Relaxed surfaces of Co3Cu5 (R-3m)

Miller indices refer to the conventional cell with roughly a = 2.5 Å, c = 49.6 Å. A slab's termination, or an adsorbate's site, needn't be the most stable one. Unless it was free, the lattice is the bulk crystal's, which may come from another functional.

A (0001) slab (3 Co and 5 Cu atoms, net moment 5.4 μB), relaxed in r2SCAN with the first 4 atoms held:
8
Lattice="2.5003 0 0 -1.2502 2.1653 0 0 0 28.5778" pbc="T T F"
Cu 0 1.444 11.238
Co 0 0 13.332
Co 1.25 0.722 15.331
Co 0 1.444 17.33
Cu 0 0 7.105
Cu 1.25 0.722 9.162
Cu 0 0 19.416
Cu 1.25 0.722 21.472

A (0001) slab (3 Co and 5 Cu atoms, net moment 5.5 μB), relaxed in r2SCAN with the first 4 atoms held:
8
Lattice="2.5003 0 0 -1.2502 2.1653 0 0 0 28.5792" pbc="T T F"
Cu 0 1.444 11.239
Cu 0 0 13.322
Co 1.25 0.722 15.416
Co 0 1.444 17.416
Cu 0 0 7.105
Cu 1.25 0.722 9.163
Co 0 0 19.402
Cu 1.25 0.722 21.472

A (01-18) slab (15 Co and 25 Cu atoms, net moment 27.5 μB), relaxed in r2SCAN:
40
Lattice="2.5003 0 0 0 17.5022 0 0 0 22.36" pbc="T T F"
Cu 1.25 6.619 7.048
Cu 0 8.835 7.024
Cu 1.25 11.042 7.024
Cu 1.25 2.187 7.129
Cu 0 4.402 7.086
Co 0 13.238 7.209
Co 1.25 15.368 7.222
Co 0 17.446 7.205
Cu 1.25 3.694 9.147
Cu 0 5.896 9.1
Cu 1.25 8.106 9.069
Cu 0 10.316 9.066
Co 1.25 12.528 9.135
Cu 0 1.496 9.193
Co 0 14.667 9.17
Co 1.25 16.776 9.169
Cu 0 7.38 11.136
Cu 1.25 9.586 11.113
Cu 1.25 0.772 11.247
Cu 0 2.979 11.224
Cu 1.25 5.179 11.18
Co 0 11.799 11.151
Co 1.25 13.93 11.18
Co 0 16.061 11.209
Cu 1.25 6.664 13.213
Cu 0 8.862 13.167
Co 1.25 11.084 13.191
Co 0 13.194 13.19
Co 1.25 15.333 13.225
Cu 0 0.043 13.294
Cu 1.25 2.252 13.291
Cu 0 4.462 13.26
Co 1.25 12.493 15.138
Cu 1.25 8.171 15.231
Co 0 10.415 15.155
Co 0 14.622 15.151
Cu 0 1.524 15.336
Cu 1.25 3.739 15.312
Cu 0 5.957 15.274
Cu 1.25 16.818 15.336

A (01-15) slab (30 Co and 50 Cu atoms, net moment 54.8 μB), relaxed in r2SCAN:
80
Lattice="2.5003 0 0 0 33.8237 0 0 0 24.7173" pbc="T T F"
Cu 0 24.075 7.14
Cu 0 4.961 7.376
Cu 1.25 21.942 7.39
Cu 1.25 2.832 7.641
Cu 0 19.792 7.696
Co 0 0.662 7.996
Co 1.25 17.603 8.013
Co 0 15.554 8.264
Co 1.25 32.44 8.261
Cu 0 11.261 8.545
Co 1.25 13.452 8.492
Co 0 30.343 8.496
Cu 1.25 28.154 8.565
Cu 1.25 9.075 8.783
Cu 0 25.969 8.784
Cu 0 6.876 9.007
Cu 1.25 23.769 9.203
Cu 1.25 4.682 9.445
Cu 0 21.562 9.53
Cu 0 2.474 9.783
Cu 1.25 19.387 9.827
Co 1.25 0.267 10.024
Co 0 17.186 10.041
Co 1.25 15.095 10.282
Co 0 31.996 10.281
Co 0 12.969 10.488
Co 1.25 29.871 10.496
Cu 1.25 10.767 10.655
Cu 0 27.663 10.675
Cu 0 8.565 10.89
Cu 1.25 25.483 10.978
Cu 1.25 6.391 11.216
Cu 0 23.287 11.339
Cu 0 4.196 11.582
Cu 1.25 21.098 11.677
Cu 1.25 2.001 11.91
Cu 0 18.918 11.95
Co 1.25 16.718 12.147
Co 0 33.63 12.137
Co 0 14.601 12.359
Co 1.25 31.513 12.359
Co 1.25 12.485 12.57
Co 0 29.397 12.581
Cu 0 10.285 12.768
Cu 1.25 27.202 12.807
Cu 1.25 8.105 13.04
Cu 0 25.007 13.135
Cu 0 5.916 13.379
Cu 1.25 22.812 13.501
Cu 1.25 3.72 13.739
Cu 0 20.638 13.827
Cu 0 1.54 14.043
Cu 1.25 18.436 14.063
Co 0 16.234 14.229
Co 1.25 33.155 14.222
Co 1.25 14.108 14.435
Co 0 31.03 14.436
Co 0 12.017 14.677
Co 1.25 28.936 14.693
Cu 1.25 9.816 14.891
Cu 0 26.729 14.935
Cu 0 7.641 15.188
Cu 1.25 24.521 15.273
Cu 1.25 5.434 15.515
Cu 0 22.327 15.71
Cu 0 3.234 15.934
Cu 1.25 20.128 15.934
Cu 1.25 1.049 16.153
Co 1.25 15.751 16.225
Cu 0 17.941 16.173
Co 0 32.684 16.221
Co 0 13.649 16.454
Co 1.25 30.587 16.457
Co 1.25 11.6 16.705
Co 0 28.541 16.721
Cu 0 9.411 17.021
Cu 1.25 26.371 17.076
Cu 1.25 7.261 17.327
Cu 0 24.242 17.341
Cu 0 5.128 17.577

A (0 1 -1 11) slab (36 Co and 60 Cu atoms, net moment 65.4 μB), relaxed in r2SCAN:
96
Lattice="2.5003 0 0 0 36.6619 0 0 0 25.8502" pbc="T T F"
Cu 0 22.503 7.094
Cu 0 6.367 7.329
Cu 1.25 24.649 7.271
Cu 1.25 8.502 7.528
Cu 0 26.809 7.521
Co 0 10.623 7.965
Co 1.25 28.945 7.956
Co 1.25 12.719 8.2
Co 0 31.043 8.195
Co 0 14.771 8.399
Co 1.25 33.1 8.393
Cu 1.25 16.99 8.564
Cu 0 35.327 8.56
Cu 0 19.174 8.741
Cu 1.25 0.856 8.756
Cu 0 3.046 8.943
Cu 1.25 21.355 8.904
Cu 1.25 5.223 9.133
Cu 0 23.613 9.225
Cu 0 7.473 9.479
Cu 1.25 25.825 9.466
Co 1.25 9.677 9.793
Co 0 28.011 9.79
Co 0 11.8 10.062
Co 1.25 30.127 10.059
Co 1.25 13.893 10.282
Co 0 32.225 10.278
Cu 0 16.096 10.546
Cu 1.25 34.427 10.537
Cu 1.25 18.281 10.733
Cu 0 36.612 10.734
Cu 1.25 2.136 10.926
Cu 0 20.466 10.917
Cu 0 4.329 11.132
Cu 1.25 22.642 11.157
Cu 1.25 6.507 11.394
Cu 0 24.847 11.404
Co 0 8.71 11.704
Co 1.25 27.048 11.707
Co 1.25 10.828 11.976
Co 0 29.162 11.974
Co 0 12.952 12.237
Co 1.25 31.28 12.234
Cu 1.25 15.151 12.503
Cu 0 33.481 12.496
Cu 0 17.341 12.73
Cu 1.25 35.676 12.718
Cu 0 1.195 12.926
Cu 1.25 19.524 12.924
Cu 1.25 3.377 13.12
Cu 0 21.704 13.132
Cu 0 5.567 13.347
Cu 1.25 23.899 13.354
Co 1.25 7.766 13.613
Co 0 26.1 13.617
Co 0 9.89 13.874
Co 1.25 28.218 13.876
Co 1.25 12.008 14.146
Co 0 30.332 14.143
Cu 1.25 32.533 14.446
Cu 0 14.211 14.456
Cu 1.25 16.389 14.719
Cu 0 34.738 14.693
Cu 1.25 0.252 14.933
Cu 0 18.582 14.924
Cu 0 2.437 15.117
Cu 1.25 20.768 15.117
Cu 1.25 4.622 15.304
Cu 0 22.954 15.313
Co 0 6.825 15.568
Co 1.25 25.155 15.572
Co 1.25 8.918 15.788
Co 0 27.253 15.791
Co 0 11.041 16.058
Co 1.25 29.369 16.061
Cu 1.25 13.245 16.371
Cu 0 31.555 16.384
Cu 1.25 33.767 16.625
Cu 0 15.495 16.717
Cu 1.25 17.672 16.907
Cu 0 36.025 16.946
Cu 1.25 1.544 17.11
Cu 0 19.862 17.094
Cu 0 3.729 17.286
Cu 1.25 22.053 17.29
Co 1.25 5.947 17.452
Co 0 24.281 17.457
Co 0 8 17.651
Co 1.25 26.338 17.655
Co 1.25 10.095 17.885
Co 0 28.435 17.894
Cu 0 12.217 18.322
Cu 1.25 30.571 18.329
Cu 1.25 14.351 18.521
Cu 0 32.731 18.579
Cu 1.25 34.877 18.756
